Relaxed point defects in Y3IrO6 (R-3)

Each is one defect in a periodic cell, named by the atoms that it adds and removes. Nearby atoms may have rearranged, and its site needn't be the most stable one. Unless it was free, the lattice is the bulk crystal's, which may come from another functional.

One interstitial O atom (Ir6O37Y18, charge -2), loosely relaxed in r2SCAN:
61
Lattice="4.8345 -8.3737 0 -4.8345 -8.3737 0 0 0 -9.9957" pbc="T T T"
O 0.758 -1.8 -9.486
O -1.152 -12.602 -9.305
O 2.061 -11.426 -9.32
O -0.684 -9.414 -9.297
O 3.126 -8.177 -8.93
O -3.727 -7.055 -8.948
Y -2.333 -5.229 -8.593
Y 0.839 -7.893 -8.491
Ir 0.126 -11.169 -8.382
Y 1.533 -3.691 -8.449
Y -0.841 -14.526 -8.185
Y 3.601 -10.221 -7.994
Y -2.627 -8.905 -8.047
O -1.086 -6.999 -7.772
O -0.68 -4.069 -7.802
O 1.776 -5.872 -7.715
O 0.718 -12.946 -7.41
O -1.584 -10.909 -7.355
O 1.273 -9.763 -7.323
O 0.844 -2.088 -7.035
Ir 0.004 -5.62 -6.643
O -0.636 -14.964 -6.022
O -2.946 -8.458 -5.901
O 3.52 -9.713 -5.844
O 0.682 -7.253 -5.568
O -1.739 -5.283 -5.569
O 1.07 -4.316 -5.41
Y 0.851 -13.349 -5.254
Y -2.505 -10.723 -5.339
Y 1.456 -9.315 -5.157
Ir -0.008 -16.689 -4.96
Y -1.479 -7.372 -4.761
Y 2.406 -5.971 -4.789
Y -0.817 -3.279 -4.802
O -1.103 -12.516 -4.446
O 1.746 -11.418 -4.381
O -0.74 -9.52 -4.41
O 2.967 -8.035 -3.974
O -3.671 -6.814 -4.013
O 0.63 -1.703 -3.972
Ir -0.035 -11.142 -3.334
O -1.206 -7.022 -2.629
O 1.863 -5.866 -2.643
O -0.662 -3.826 -2.649
O 1.057 -9.722 -2.264
O 0.642 -12.764 -2.23
O -1.756 -10.896 -2.211
Y -3.351 -6.475 -1.895
Y 2.439 -7.941 -1.85
Y 0.855 -2.283 -1.809
Ir 0.002 -5.582 -1.666
Y 2.363 -11.498 -1.463
Y -1.52 -12.985 -1.431
Y -0.885 -8.909 -1.433
O 3.721 -9.682 -1.264
O -3.116 -8.563 -1.244
O -0.7 -15.023 -0.982
O -1.867 -5.275 -0.736
O 1.213 -4.216 -0.656
O 0.641 -7.331 -0.644
Ir 0.007 -0.011 -0.11

One interstitial O atom (Ir6O37Y18), loosely relaxed in r2SCAN:
61
Lattice="4.8345 -8.3737 0 -4.8345 -8.3737 0 0 0 -9.9957" pbc="T T T"
O -1.147 -12.661 -9.293
O 1.871 -11.414 -9.294
O -0.717 -9.423 -9.293
O 2.969 -8.12 -9.203
O -3.679 -6.885 -9.205
O 0.714 -1.745 -9.203
Y 0.785 -7.845 -8.536
Y -2.351 -5.13 -8.536
Y 1.569 -3.773 -8.536
Ir 0.002 -11.165 -8.309
Y -0.792 -14.674 -8.089
Y 3.436 -10.099 -8.089
Y -2.64 -8.725 -8.09
O -1.14 -6.96 -7.709
O 1.766 -5.882 -7.71
O -0.622 -3.906 -7.708
O 0.657 -12.953 -7.321
O -1.875 -10.841 -7.322
O 1.222 -9.702 -7.322
O -4.833 -8.373 -7.237
Ir 0.002 -5.583 -6.643
O -0.694 -14.891 -5.862
O 3.58 -9.907 -5.861
O -2.874 -8.699 -5.863
O 0.665 -7.245 -5.571
O -1.768 -5.329 -5.567
O 1.108 -4.179 -5.569
Y 0.845 -13.38 -5.163
Y -2.338 -10.787 -5.165
Y 1.5 -9.328 -5.166
Ir -4.83 -8.373 -5.203
Y -1.467 -7.419 -4.757
Y 2.327 -5.94 -4.758
Y -0.852 -3.392 -4.758
O -1.101 -12.557 -4.351
O 1.758 -11.424 -4.353
O -0.652 -9.515 -4.348
O 3.111 -8.083 -4.069
O -3.72 -7.027 -4.064
O 0.613 -1.638 -4.066
Ir 0.002 -11.166 -3.296
O -1.222 -7.017 -2.637
O 1.856 -5.926 -2.638
O -0.626 -3.807 -2.637
O 0.686 -12.825 -2.268
O -1.775 -10.929 -2.264
O 1.096 -9.747 -2.266
Y 2.436 -7.982 -1.821
Y -3.293 -6.494 -1.819
Y 0.862 -2.275 -1.819
Ir 0.002 -5.583 -1.672
Y -1.486 -13.033 -1.446
Y 2.365 -11.521 -1.446
Y -0.872 -8.943 -1.447
O -0.651 -15.114 -1.175
O 3.748 -9.756 -1.174
O -3.092 -8.627 -1.176
O 0.589 -7.34 -0.685
O -1.813 -5.213 -0.684
O 1.23 -4.196 -0.684
Ir -4.833 -8.374 -0.121

One interstitial O atom (Ir16O97Y48, charge -1, atomic moments summing to 0.9 μB), relaxed in r2SCAN:
161
Lattice="9.6691 5.5824 6.6638 -9.6691 5.5824 6.6638 0 -11.1649 6.6638" pbc="T T T"
O 0 -0.005 2.589
Ir 0.019 -5.55 3.332
Ir -4.812 2.751 3.333
Ir 4.793 2.784 3.331
O -1.237 -1.526 4.164
O 1.936 -0.315 4.164
O -0.7 1.827 4.164
O 1.117 -4.172 4.436
O -4.168 1.11 4.436
O 3.05 3.048 4.434
Y 2.495 -2.394 4.82
Y -3.317 -0.971 4.821
Y 0.821 3.352 4.82
Ir 0 -0.005 4.966
Y -0.846 -3.402 5.234
Y 3.364 0.963 5.234
Y -2.52 2.425 5.234
O -3.082 -3.086 5.632
O 4.207 -1.131 5.636
O -1.128 4.204 5.633
O 0.637 -1.711 5.997
O -1.797 0.296 5.999
O 1.158 1.402 5.998
Ir -4.832 -2.817 6.694
Ir 4.851 -2.783 6.693
Ir -0.019 5.585 6.695
O 1.155 -9.68 7.345
O 1.838 -5.888 7.325
O -6.014 1.343 7.325
O -8.956 3.832 7.345
O 4.176 4.529 7.325
O 7.8 5.833 7.345
O -1.165 -7.115 7.353
O -0.642 -3.859 7.375
O 3.658 1.371 7.375
O -3.02 2.477 7.374
O 6.741 2.543 7.354
O -5.577 4.558 7.351
O 3.072 -2.529 7.735
O -3.722 -1.404 7.736
O 0.648 3.918 7.738
O -1.796 5.835 7.749
O -4.161 -4.478 7.751
O 5.955 -1.372 7.751
Y 2.459 -7.988 8.068
Y 0.847 -2.244 8.148
Y -2.364 0.382 8.149
Y 1.515 1.849 8.148
Y -8.143 1.856 8.07
Y -4.079 6.119 8.149
Y 5.683 6.118 8.069
Y -3.265 -6.599 8.151
Y 7.345 0.465 8.15
Ir -0.002 -5.64 8.337
Ir -4.881 2.813 8.336
Ir 4.881 2.813 8.337
Y 3.309 -4.645 8.519
Y -2.474 -3.21 8.532
Y -5.672 -0.552 8.521
Y 4.012 -0.543 8.53
Y -1.541 3.74 8.532
Y 2.363 5.181 8.519
Y -0.772 -9.166 8.583
Y 8.319 3.908 8.583
Y -7.549 5.242 8.583
O -3.034 -8.711 8.941
O 4.145 -6.723 8.931
O -1.102 -1.401 8.916
O 1.759 -0.259 8.914
O -7.889 -0.236 8.935
O -0.661 1.648 8.918
O 9.057 1.721 8.942
O 3.745 6.943 8.934
O -6.024 6.976 8.939
O 0.656 -7.425 9.311
O -1.845 -5.307 9.334
O 1.175 -4.157 9.314
O -4.183 1.052 9.316
O 5.516 1.051 9.332
O -6.755 3.135 9.311
O 3.007 3.089 9.314
O -3.674 4.243 9.331
O 6.098 4.276 9.312
Ir 0 -0.005 9.985
O -5.982 -4.233 10.672
O 3.608 -4.225 10.66
O -2.947 -3.105 10.678
O 6.651 -3.072 10.671
O -5.462 -1.021 10.662
O 4.156 -1.006 10.675
O -1.212 4.097 10.677
O 1.852 5.232 10.661
O -0.669 7.288 10.672
O 0.655 -1.66 11.047
O 1.107 1.388 11.049
O -3.74 -6.983 11.059
O 5.896 -6.986 11.051
O -8.994 -1.622 11.052
O 7.911 0.247 11.055
O -1.759 0.255 11.052
O -4.174 6.721 11.055
O 3.096 8.591 11.052
Y -2.375 -5.194 11.483
Y 7.253 -5.181 11.472
Y -8.111 -3.699 11.472
Y 1.493 -3.742 11.462
Y 5.679 0.534 11.481
Y -3.983 0.568 11.465
Y 2.49 3.157 11.462
Y -3.307 4.645 11.481
Y 0.857 8.865 11.472
Ir -4.804 -2.779 11.647
Ir 4.803 -2.777 11.647
Ir 0 5.541 11.648
Y 3.958 -6.134 11.842
Y -7.289 -0.368 11.841
Y 3.33 6.488 11.842
Y -5.702 -6.155 11.868
Y 8.175 -1.866 11.869
Y -1.515 -1.844 11.875
Y 2.35 -0.399 11.877
Y -0.833 2.227 11.876
Y -2.476 8.006 11.869
O -7.916 -5.846 12.048
O 9.016 -3.939 12.049
O -1.101 9.77 12.048
O 1.742 -5.83 12.287
O -0.67 -3.928 12.288
O -5.916 1.4 12.284
O 3.731 1.376 12.289
O -3.06 2.536 12.288
O 4.174 4.416 12.285
O 5.399 -4.529 12.614
O 2.952 -2.494 12.646
O -6.619 -2.419 12.613
O -3.631 -1.32 12.644
O 0.681 3.796 12.646
O 1.22 6.933 12.614
O -4.192 -4.547 12.653
O 6.027 -1.361 12.655
O -1.839 5.893 12.654
O -1.202 -1.456 14.02
O 1.858 -0.323 14.022
O -0.652 1.761 14.021
O 1.094 -4.196 14.425
O -4.175 1.141 14.421
O 3.083 3.038 14.426
Y 2.471 -2.419 14.81
Y -3.325 -0.939 14.808
Y 0.855 3.342 14.811
Ir 0.002 -0.005 15
Y -0.866 -3.354 15.206
Y 3.334 0.919 15.206
Y -2.467 2.419 15.205
O -3.119 -3.053 15.579
O 4.197 -1.183 15.582
O -1.078 4.219 15.581
O 0.655 -1.779 15.966
O -1.862 0.314 15.966
O 1.21 1.449 15.966
Ir -0.001 -0.005 19.75
